Relaxed structures from a DFT study of Hf on Ta's site in Ta2O5 (C2/c)

They can include metastable forms and reference structures, such as a clean host or a free molecule. Learned potentials proposed many of the starting structures, and made any amorphous part.

A periodic cell (HfO50Ta19, net moment 1 μB), relaxed in DD-RSH-CAM:
70
Lattice="6.4114 -7.3006 0.0282 -7.7548 -2.4335 5.341 -5.068 -7.3006 -5.3974" pbc="T T T"
Ta -0.786 -13.397 -4.127
O -5.499 -6.809 -4.062
Ta -3.613 -10.922 -3.987
Hf -3.635 -6.208 -3.802
O -1.8 -14.924 -3.356
O -1.781 -10.052 -3.379
O 2.094 -11.855 -2.787
O -4.26 -9.447 -2.815
O -0.81 -12.4 -2.584
O -7.209 -9.983 -2.606
O -0.813 -7.539 -2.597
O -3.278 -11.778 -2.055
O 3.141 -9.395 -1.995
O -3.279 -6.991 -1.927
Ta -7.853 -8.521 -1.487
Ta -1.41 -10.923 -1.447
O -6.081 -7.854 -1.352
Ta -1.414 -6.068 -1.419
Ta -4.239 -13.288 -1.345
O -6.054 -12.769 -1.338
O 0.347 -10.255 -1.308
O 0.353 -5.409 -1.325
Ta 2.128 -10.938 -1.241
Ta -4.306 -8.546 -1.225
Ta 2.131 -6.074 -1.242
O -2.562 -14.308 -0.677
O -8.847 -11.846 -0.735
O -2.454 -9.405 -0.673
O 3.95 -6.962 -0.659
O -2.448 -4.532 -0.674
O -4.915 -14.911 -0.272
O -4.944 -10.018 -0.121
O 1.48 -7.557 -0.113
O -4.93 -5.12 -0.13
O 1.463 -2.685 -0.138
O -7.874 -14.349 0.072
O -1.492 -11.937 0.063
O -7.864 -9.474 0.062
O -1.454 -7.043 0.121
O -1.471 -2.179 0.094
O -10.314 -10.125 0.569
O -3.969 -12.511 0.651
O -3.96 -7.644 0.678
O 2.434 -5.174 0.671
O -3.945 -2.75 0.675
Ta -8.534 -10.953 1.197
Ta -2.119 -8.53 1.247
Ta -8.56 -6.096 1.227
Ta -2.123 -3.661 1.238
O -6.746 -11.614 1.314
O -6.76 -6.732 1.298
Ta -4.971 -10.98 1.44
O -0.333 -9.177 1.35
Ta 1.444 -8.518 1.439
Ta -4.976 -6.09 1.413
O -0.331 -4.285 1.357
O -3.129 -10.064 2.004
O -9.515 -7.613 2.02
O -3.111 -5.198 1.995
O 0.811 -6.99 2.535
O -5.596 -4.619 2.549
O -5.615 -9.482 2.557
O -8.546 -5.099 2.747
O -2.135 -7.56 2.788
O -4.615 -6.969 3.339
O -4.632 -2.09 3.323
Ta -2.782 -10.928 3.931
Ta -2.793 -6.089 3.925
O -0.999 -10.282 4.022
Ta -5.626 -3.622 4.09
